Relaxed surfaces of Co4Pd3 (I4/mmm)

Miller indices refer to the conventional cell with roughly a = 2.7 Å, c = 25.5 Å. A slab's termination, or an adsorbate's site, needn't be the most stable one. Unless it was free, the lattice is the bulk crystal's, which may come from another functional.

A (110) slab (24 Co and 18 Pd atoms, net moment 53.5 μB), relaxed in r2SCAN:
42
Lattice="3.7362 0 0 -1.8681 12.7178 0 0 0 23.6204" pbc="T T F"
Pd 1.868 5.201 6.981
Pd 0 7.517 6.981
Pd 0 0 7.087
Co 1.868 1.879 7.332
Co 0 3.452 7.334
Co 1.868 9.266 7.334
Co 0 10.839 7.332
Pd 0 5.351 8.929
Pd 1.868 7.367 8.929
Pd 1.868 0 9.014
Co 0 1.866 9.043
Co 1.868 3.5 9.029
Co 0 9.218 9.029
Co 1.868 10.852 9.043
Pd 0 0 10.888
Co 1.868 1.903 10.898
Co 0 3.494 10.874
Pd 1.868 5.316 10.86
Pd 0 7.401 10.86
Co 1.868 9.224 10.874
Co 0 10.815 10.898
Pd 1.868 0 12.732
Co 0 1.903 12.722
Co 1.868 3.494 12.747
Co 0 9.224 12.747
Co 1.868 10.815 12.722
Pd 0 5.316 12.76
Pd 1.868 7.401 12.76
Pd 0 0 14.606
Co 1.868 1.866 14.577
Co 0 3.5 14.591
Co 1.868 9.218 14.591
Co 0 10.852 14.577
Pd 1.868 5.351 14.692
Pd 0 7.367 14.692
Co 0 1.879 16.289
Co 1.868 3.452 16.286
Co 0 9.266 16.286
Co 1.868 10.839 16.289
Pd 1.868 0 16.533
Pd 0 5.201 16.639
Pd 1.868 7.517 16.639

A (109) slab (24 Co and 18 Pd atoms, net moment 52.7 μB), relaxed in r2SCAN:
42
Lattice="2.6419 0 0 -1.3209 17.4091 0 0 0 25.3738" pbc="T T F"
Pd -0.019 5.641 7.069
Co 1.282 7.721 7.647
Co 0.008 9.706 7.726
Pd 1.308 12.025 7.87
Co -0.045 14.187 8.361
Co 1.376 16.209 8.394
Pd 1.34 1.085 8.464
Pd 0.008 3.553 8.836
Co 1.313 5.762 9.289
Co -0.019 7.866 9.598
Pd 1.317 10.219 9.895
Co -0.01 12.464 10.142
Co 1.302 14.467 10.311
Pd 0.012 16.764 10.513
Pd 0.006 1.819 10.88
Co 1.325 4.055 11.135
Co 0.005 6.092 11.348
Pd 1.312 8.411 11.779
Co -0.001 10.661 12.183
Co 1.314 12.721 12.251
Pd -0.011 14.959 12.496
Pd 0.011 0.014 12.878
Co 1.327 2.252 13.123
Co 0.001 4.312 13.191
Pd 1.33 6.562 13.594
Co -0.005 8.881 14.026
Co 1.317 10.919 14.239
Pd -0.006 13.155 14.494
Pd 1.309 15.619 14.86
Co 1.34 0.506 15.063
Co 0.01 2.509 15.232
Pd 1.325 4.754 15.479
Co 0.019 7.107 15.775
Co 1.329 9.211 16.085
Pd -0.008 11.42 16.538
Pd 1.302 13.888 16.91
Co 0.045 0.786 17.013
Co -0.055 16.174 16.98
Pd 1.334 2.949 17.503
Co -0.008 5.267 17.648
Co 1.36 7.252 17.726
Pd 0.019 9.333 18.304

A (217) slab (40 Co and 30 Pd atoms, net moment 88.9 μB), relaxed in r2SCAN:
70
Lattice="5.9074 0 0 0.5907 13.3732 0 0 0 24.5043" pbc="T T F"
Pd 4.838 8.232 7.085
Pd 3.693 0.214 7.23
Pd 3.085 5.747 7.18
Co 0.545 10.195 7.417
Co 5.202 2.415 7.461
Co 1.197 4.016 7.516
Co 2.351 11.874 7.507
Pd 1.212 0.866 8.111
Pd 2.394 8.553 8.051
Pd 0.623 6.349 8.157
Co 4.225 10.536 8.32
Co 3.052 2.764 8.366
Co 6.006 12.185 8.427
Co 4.821 4.439 8.473
Pd 4.171 6.71 9.413
Pd 5.949 8.827 9.394
Pd 4.767 1.051 9.5
Co 0.589 3.072 9.528
Co 2.347 4.775 9.51
Co 1.779 10.787 9.47
Co 3.516 12.503 9.526
Pd 2.36 1.458 10.539
Co 5.967 5.172 10.545
Pd 1.799 7.076 10.529
Pd 3.555 9.244 10.473
Co 5.367 11.216 10.507
Co 4.169 3.47 10.56
Co 1.243 12.862 10.577
Pd 5.919 1.798 11.735
Co 1.742 3.801 11.657
Co 3.515 5.505 11.749
Pd 5.327 7.396 11.74
Pd 1.18 9.58 11.674
Co 2.894 11.514 11.683
Co 4.694 13.205 11.784
Co 5.349 4.186 12.72
Co 1.803 0.217 12.848
Pd 3.533 2.221 12.77
Co 1.241 5.878 12.822
Pd 2.955 7.812 12.83
Pd 4.715 9.996 12.765
Co 0.62 11.887 12.756
Co 5.282 0.549 13.945
Co 2.893 4.53 13.927
Pd 1.184 2.561 13.965
Co 4.676 6.176 13.997
Pd 0.58 8.148 14.032
Pd 2.337 10.316 13.976
Co 4.075 12.22 13.959
Co 2.956 0.947 14.977
Pd 4.685 2.968 15.005
Co 0.619 4.888 14.979
Co 2.356 6.605 15.035
Co 1.788 12.617 14.994
Pd 4.094 8.564 15.11
Pd 5.872 10.682 15.091
Co 5.222 12.953 16.031
Co 0.493 1.255 16.138
Co 4.036 5.207 16.077
Co 5.818 6.856 16.184
Pd 3.512 11.043 16.347
Pd 2.332 3.153 16.393
Pd 1.742 8.839 16.453
Co 2.347 0.003 16.988
Co 4.249 1.603 17.043
Co 1.784 5.518 16.997
Co 3.59 7.197 17.088
Pd 5.759 3.804 17.274
Pd 1.05 11.645 17.325
Pd 5.204 9.16 17.42

A (1 0 15) slab (32 Co and 24 Pd atoms, net moment 70.1 μB), relaxed in r2SCAN:
56
Lattice="2.6419 0 0 -1.3209 23.5444 0 0 0 28.9029" pbc="T T F"
Pd 0.015 4.369 7.218
Co 1.353 6.21 8.345
Pd 0.005 1.962 8.474
Co -0.037 8.111 8.905
Co 1.328 3.954 9.425
Pd 1.293 10.293 9.704
Pd 1.323 23.226 9.796
Co 0.01 5.826 10.276
Co 1.323 1.712 10.749
Co -0.037 12.225 10.768
Co 1.336 14.178 10.999
Pd 1.305 7.996 11.125
Pd 1.322 20.958 11.15
Co 0 3.663 11.513
Pd 0.001 16.348 11.509
Co -0.016 10.045 12.005
Co 0.001 23.038 12.04
Pd 1.323 5.793 12.521
Pd 1.326 18.655 12.479
Co 1.305 11.9 12.738
Co 0.001 1.447 12.813
Pd 0 14.104 13.201
Co 0.003 20.763 13.366
Co -0.01 7.86 13.468
Pd 1.32 3.551 13.809
Pd 1.328 16.427 13.963
Co 1.317 9.824 14.12
Co 1.321 22.73 14.087
Co 0 5.661 14.816
Co 0.004 18.567 14.783
Pd -0.007 11.963 14.94
Pd 1.321 1.295 15.094
Co 1.331 20.53 15.435
Co 1.318 7.628 15.537
Pd 1.321 14.287 15.702
Co -0.001 3.4 16.09
Co 0.016 16.49 16.165
Pd -0.005 9.736 16.424
Pd -0.002 22.597 16.382
Co 1.32 5.353 16.863
Co 1.336 18.346 16.898
Co 0 1.183 17.39
Pd 1.32 12.043 17.394
Pd -0.001 7.432 17.753
Pd 0.016 20.395 17.778
Co -0.015 14.212 17.904
Co 1.358 16.166 18.135
Co 1.319 3.135 18.154
Co 1.31 22.564 18.627
Pd -0.002 5.165 19.107
Pd 0.027 18.098 19.199
Co 1.314 0.893 19.478
Co 1.358 20.28 19.998
Pd -0.005 2.884 20.429
Co -0.032 22.181 20.558
Pd -0.015 0.477 21.685

A (103) slab (20 Co and 15 Pd atoms, net moment 43.9 μB), relaxed in r2SCAN:
35
Lattice="2.6419 0 0 -1.3209 13.3209 0 0 0 26.4231" pbc="T T F"
Co 1.303 7.734 7.462
Pd -0.017 5.546 7.753
Co -0.029 13.076 7.754
Pd 1.291 10.874 8.058
Pd 1.307 3.05 8.365
Co -0.017 8.801 9.053
Co -0.019 0.977 9.3
Co 1.314 6.842 9.702
Co 0.006 12.323 9.949
Pd -0.008 4.668 10.295
Pd 1.318 10.229 10.739
Pd 1.311 2.337 11.008
Co -0.001 7.974 11.425
Co 0.002 0.126 11.671
Co 1.316 6.034 12.102
Co 0 11.624 12.59
Pd -0.004 3.955 12.905
Pd 1.321 9.391 13.212
Pd 1.325 1.506 13.518
Co 0 7.158 13.833
Co 1.326 12.749 14.322
Co 1.319 5.336 14.752
Co 0.001 10.808 14.998
Pd 0.01 3.125 15.415
Pd 1.324 8.554 15.684
Pd 1.329 0.794 16.128
Co -0.006 6.46 16.474
Co 1.328 11.941 16.722
Co 1.34 4.485 17.123
Co 0.017 9.982 17.37
Pd 0.014 2.412 18.058
Pd 1.35 7.909 18.365
Co 0.029 5.707 18.669
Pd 0.017 13.237 18.67
Co 1.339 11.049 18.961

A (1 0 11) slab (24 Co and 18 Pd atoms, net moment 52.7 μB), relaxed in r2SCAN:
42
Lattice="2.6419 0 0 -1.3209 19.3099 0 0 0 25.731" pbc="T T F"
Pd -0.027 5.187 7.065
Co 1.274 7.186 7.888
Co 0.015 9.162 8.178
Pd -0.01 2.97 8.668
Pd 1.313 11.461 8.66
Co 1.306 5.099 9.3
Co -0.039 13.529 9.444
Co 1.352 15.51 9.465
Pd 0.009 17.743 9.681
Co -0.019 7.11 9.851
Pd 0.004 0.874 10.315
Pd 1.322 9.398 10.388
Co 1.319 3.078 10.923
Co -0.002 11.567 10.984
Co 0 5.132 11.384
Co 1.31 13.524 11.44
Pd 0.005 15.782 11.649
Pd 1.313 7.406 12.071
Pd 1.329 18.202 12.103
Co 1.324 1.125 12.618
Co 0.002 9.612 12.711
Co -0.002 3.165 13.02
Co 1.318 11.652 13.113
Pd -0.008 13.885 13.628
Pd 1.329 5.371 13.66
Pd 1.316 16.304 14.082
Co 0 7.645 14.347
Co 0.011 18.562 14.291
Co 0.002 1.209 14.747
Co 1.323 9.699 14.808
Pd 1.32 3.379 15.343
Pd -0.004 11.903 15.416
Co 0.019 5.667 15.88
Pd 1.312 14.343 16.05
Co -0.031 16.577 16.266
Co 1.36 18.558 16.287
Co 1.336 7.678 16.431
Pd 1.329 1.316 17.071
Pd 0.01 9.807 17.063
Co -0.015 3.615 17.553
Co 1.368 5.59 17.843
Pd 0.027 7.59 18.666

A (105) slab (40 Co and 30 Pd atoms, net moment 88.1 μB), relaxed in r2SCAN:
70
Lattice="2.6419 0 0 0 28.6611 0 0 0 26.0028" pbc="T T F"
Pd 0 28.63 7.294
Co 0 11.777 7.617
Co 1.321 26.431 7.806
Co 1.321 9.818 7.922
Pd 0 7.655 8
Pd 1.321 22.17 8.172
Co 0 24.355 8.169
Pd 1.321 5.15 8.285
Pd 0 19.651 8.364
Co 0 2.926 8.864
Co 1.321 17.396 8.863
Co 0 15.41 9.241
Co 1.321 1.047 9.266
Pd 1.321 13.199 9.267
Co 0 10.805 9.728
Pd 0 27.512 9.72
Co 1.321 25.151 9.974
Co 1.321 8.747 10.091
Co 0 23.146 10.282
Pd 0 6.495 10.406
Pd 1.321 20.93 10.555
Pd 1.321 4.054 10.74
Pd 0 18.467 10.758
Co 0 1.765 11.13
Co 1.321 16.17 11.072
Co 0 14.18 11.432
Pd 1.321 11.927 11.696
Co 1.321 28.517 11.793
Co 0 9.599 11.979
Pd 0 26.232 11.996
Co 1.321 23.948 12.225
Co 1.321 7.551 12.377
Co 0 21.92 12.636
Pd 0 5.364 12.866
Pd 1.321 19.696 12.914
Pd 1.321 2.878 13.137
Pd 0 17.208 13.089
Co 1.321 14.984 13.367
Co 0 0.691 13.625
Co 0 12.956 13.778
Pd 1.321 10.671 14.007
Co 1.321 27.305 14.024
Co 0 8.387 14.21
Pd 0 24.977 14.306
Co 1.321 22.724 14.571
Co 1.321 6.477 14.873
Co 0 20.734 14.931
Pd 1.321 18.437 15.244
Pd 0 4.188 15.263
Pd 0 15.973 15.448
Pd 1.321 1.748 15.597
Co 1.321 13.757 15.721
Co 0 28.157 15.912
Co 0 11.753 16.029
Pd 1.321 9.392 16.283
Co 1.321 26.099 16.275
Co 0 7.196 16.736
Pd 0 23.705 16.735
Co 1.321 21.494 16.762
Co 1.321 5.317 17.139
Co 0 19.507 17.14
Pd 1.321 17.253 17.639
Pd 0 3.092 17.718
Co 1.321 12.549 17.833
Pd 0 14.734 17.831
Pd 1.321 0.588 18.003
Co 0 27.086 18.081
Co 0 10.473 18.197
Co 1.321 25.127 18.385
Pd 1.321 8.273 18.708

A (219) slab (40 Co and 30 Pd atoms, net moment 89.1 μB), relaxed in r2SCAN:
70
Lattice="5.9074 0 0 -1.7722 13.7844 0 0 0 24.9061" pbc="T T F"
Pd 4.258 6.486 7.094
Pd 4.868 1.21 7.607
Co 0.44 3.43 7.634
Co 2.321 5.001 7.602
Pd 3.7 9.598 7.85
Pd 1.854 7.436 8.047
Co -0.657 11.658 8.039
Co 1.154 13.33 8.028
Pd 2.383 1.956 8.418
Co 4.221 3.876 8.524
Co 0.134 5.543 8.53
Pd 1.223 10.111 8.796
Co 3.038 12.053 8.938
Co -1.095 13.709 8.939
Pd -0.538 7.881 9.186
Co 3.522 5.987 9.512
Co 1.765 4.248 9.686
Pd 0.034 2.248 9.793
Co 4.106 0.324 9.985
Pd -1.127 10.453 10.123
Co 0.59 12.411 10.064
Pd 2.977 8.372 10.297
Co 1.257 6.455 10.498
Co -0.566 4.742 10.66
Pd 3.539 2.719 10.792
Co 1.816 0.764 11.012
Co 4.17 12.871 11.091
Pd 2.365 10.939 11.191
Pd 0.614 8.764 11.457
Co 4.687 6.862 11.643
Co 2.926 5.156 11.72
Pd 1.194 3.168 11.961
Co 5.3 1.205 12.166
Co 1.724 13.3 12.223
Pd 0.002 11.372 12.362
Pd 4.133 9.248 12.544
Co 0.608 5.631 12.741
Co 2.411 7.32 12.683
Pd 4.714 3.668 12.945
Co 2.981 1.68 13.186
Co -0.552 13.758 13.263
Pd 3.522 11.856 13.449
Pd 1.771 9.681 13.715
Co -0.035 7.749 13.815
Co 4.092 6.071 13.895
Pd 2.369 4.116 14.114
Co 0.566 2.094 14.247
Co 4.65 0.38 14.408
Pd 1.158 12.248 14.609
Co 3.545 8.209 14.842
Pd -0.645 10.167 14.783
Co 1.802 6.511 14.921
Pd -0.034 4.588 15.113
Co 4.143 2.588 15.22
Co 2.385 0.848 15.394
Pd -1.234 12.739 15.72
Co -0.677 6.91 15.967
Co 1.097 8.567 15.969
Pd 2.912 10.509 16.11
Co -0.134 1.292 16.376
Co 1.686 2.96 16.382
Pd 3.524 4.88 16.488
Co 2.982 7.29 16.879
Co -1.115 8.962 16.867
Pd 2.281 13.184 16.859
Pd 0.435 11.022 17.056
Co 3.586 1.835 17.304
Co 5.467 3.405 17.272
Pd 1.039 5.625 17.3
Pd 1.649 0.35 17.812
